Relaxed structures: R-3m PtTe(0001) on C2/c NdNbO4(110)

5 cells of PtTe(0001) on 2 of NdNbO4(110), with [10-10] along [1-10]; the film is strained by −0.9% and −4.0% in the plane and +3.7% along its normal. The learned potential PET-MAD placed the film on the substrate, for up to three pairs of terminations. DFT then relaxed up to 6 Å on each side of the interface, with the rest of the substrate held and the rest of the film rigid, and the same atoms of each slab alone.

The interface (16 Nb, 16 Nd, 64 O, 20 Pt and 20 Te atoms), relaxed in r2SCAN+rVV10:
136
Lattice="-2.3752 6.2661 0 -7.9384 -6.2661 0 0 0 46.08" pbc="T T F"
O -6.175 0.091 6.737
O -1.019 0.091 6.737
Nd -7.725 -1.774 7.053
Nd -2.568 -1.774 7.053
O -6.836 -3.953 7.38
O -4.055 2.313 7.38
O -6.567 2.91 7.711
O -1.41 2.91 7.711
Nb -8.024 -5.28 8.027
Nb -5.243 0.986 8.027
O -9.079 -0.371 8.333
O -3.922 -0.371 8.333
O -6.577 -1.803 8.979
O -3.796 4.463 8.979
Nb -5.378 -3.262 9.191
Nb -2.597 3.004 9.191
O -6.349 1.111 9.608
O -1.192 1.111 9.608
O -6.508 -4.477 10.122
O -3.726 1.789 10.122
O -4.258 -2.521 10.47
Nd -8.014 -0.468 10.544
Nd -2.858 -0.468 10.544
O -1.476 3.745 10.47
Nd -8.211 -4.115 11.885
O -6.818 -2.094 11.94
Nd -5.43 2.151 11.885
O -4.037 4.173 11.94
O -9.649 -0.109 12.367
O -4.493 -0.109 12.367
O -7.071 0.552 12.685
O -1.914 0.552 12.685
Nb -5.633 -1.413 13.189
Nb -2.851 4.854 13.189
O -4.448 -2.814 13.433
O -1.666 3.452 13.433
O -7.021 -4.146 13.974
O -4.24 2.12 13.974
Nb -8.211 0.719 14.218
Nb -3.055 0.719 14.218
O -6.774 -1.245 14.722
O -1.617 -1.245 14.722
O -9.352 -0.585 15.041
O -4.195 -0.585 15.041
Nd -8.415 -2.845 15.522
O -7.026 1.4 15.467
O -1.869 1.4 15.467
Nd -5.633 3.421 15.522
O -7.225 -4.461 16.846
Nd -5.836 -0.217 16.791
Nd -0.679 -0.216 16.791
O -4.443 1.805 16.846
O -4.899 -2.476 17.272
O -2.117 3.79 17.272
O -7.477 -1.816 17.591
O -2.321 -1.816 17.591
Nb -6.039 -3.78 18.095
Nb -3.258 2.486 18.095
O -7.229 1.085 18.339
O -2.073 1.084 18.339
O -9.803 -0.248 18.88
O -4.646 -0.247 18.88
Nb -8.618 -1.649 19.124
Nb -3.461 -1.649 19.124
O -7.18 -3.613 19.628
O -4.398 2.653 19.628
O -4.602 -2.953 19.946
O -1.82 3.313 19.946
O -7.431 -0.973 20.366
O -2.269 -0.973 20.36
Nd -6.049 1.054 20.438
Nd -0.891 1.055 20.439
Nd -6.237 -2.591 21.697
Nd -3.459 3.666 21.684
O -10.037 -0.554 21.79
O -4.878 -0.562 21.774
O -7.727 1.432 22.134
O -2.572 1.423 22.124
O -7.893 -4.159 22.579
O -5.114 2.092 22.572
Nb -8.871 0.194 23.03
Nb -3.719 0.186 23.023
O -7.702 -1.289 23.216
O -2.551 -1.302 23.199
O -5.162 -2.683 23.9
O -2.377 3.575 23.862
Nb -6.231 2.205 24.152
Nb -1.074 2.204 24.152
O -7.679 -5.94 24.506
O -4.903 0.295 24.496
O -7.421 0.877 24.825
O -2.266 0.866 24.801
Nd -6.542 -1.286 25.132
Nd -3.736 4.968 25.086
O -5.239 3.044 25.439
O -8.102 -3.169 25.471
Te -9.211 -0.574 28.039
Te -6.162 -3.114 28.078
Te -5.534 0.717 28.061
Te -1.915 1.941 28.055
Te -2.565 -1.772 28.194
Pt -7.001 -1.007 29.337
Pt -7.664 -4.779 29.358
Pt -3.384 0.312 29.434
Pt -6.376 2.745 29.415
Pt -2.704 4.003 29.391
Pt -8.443 -2.691 30.89
Pt -4.832 -1.428 30.914
Pt -1.166 -0.175 30.91
Pt -7.83 1.06 30.895
Pt -4.171 2.373 30.957
Te -6.274 -3.135 32.224
Te -9.287 -0.623 32.219
Te -5.64 0.655 32.225
Te -1.968 1.905 32.231
Te -2.647 -1.833 32.266
Te -7.724 -4.858 35.002
Te -7.086 -1.099 35.002
Te -3.436 0.155 35.002
Te -6.449 2.661 35.002
Te -2.799 3.914 35.002
Pt -8.549 -2.783 36.325
Pt -4.898 -1.529 36.325
Pt -1.248 -0.276 36.325
Pt -7.911 0.977 36.325
Pt -4.261 2.23 36.325
Pt -6.353 -3.212 37.847
Pt -2.703 -1.958 37.847
Pt -9.366 -0.705 37.847
Pt -5.716 0.548 37.847
Pt -2.065 1.801 37.847
Te -7.815 -4.897 39.166
Te -7.178 -1.138 39.166
Te -3.527 0.115 39.166
Te -6.54 2.622 39.166
Te -2.89 3.875 39.166

The strained slab of R-3m PtTe(0001) alone (20 Pt and 20 Te atoms), relaxed in r2SCAN+rVV10:
40
Lattice="-2.3752 6.2661 0 -7.9384 -6.2661 0 0 0 25.6" pbc="T T F"
Te -6.221 -3.085 7.269
Te -2.571 -1.832 7.269
Te -9.234 -0.579 7.269
Te -5.584 0.674 7.27
Te -1.933 1.928 7.27
Pt -7.682 -4.775 8.578
Pt -7.044 -1.015 8.578
Pt -3.394 0.238 8.578
Pt -6.407 2.745 8.578
Pt -2.756 3.998 8.578
Pt -8.495 -2.694 10.099
Pt -4.845 -1.441 10.099
Pt -1.194 -0.187 10.098
Pt -7.857 1.066 10.099
Pt -4.207 2.319 10.098
Te -6.308 -3.127 11.416
Te -2.658 -1.874 11.416
Te -9.321 -0.62 11.416
Te -5.671 0.633 11.416
Te -2.021 1.886 11.416
Te -7.754 -4.817 14.185
Te -7.116 -1.058 14.185
Te -3.466 0.196 14.185
Te -6.479 2.702 14.185
Te -2.828 3.955 14.185
Pt -8.578 -2.742 15.508
Pt -4.928 -1.488 15.508
Pt -1.278 -0.235 15.508
Pt -7.941 1.018 15.508
Pt -4.29 2.271 15.508
Pt -6.383 -3.171 17.03
Pt -2.733 -1.917 17.03
Pt -9.396 -0.664 17.03
Pt -5.745 0.589 17.03
Pt -2.095 1.842 17.03
Te -7.845 -4.856 18.348
Te -7.207 -1.097 18.348
Te -3.557 0.156 18.348
Te -6.57 2.663 18.348
Te -2.92 3.916 18.348
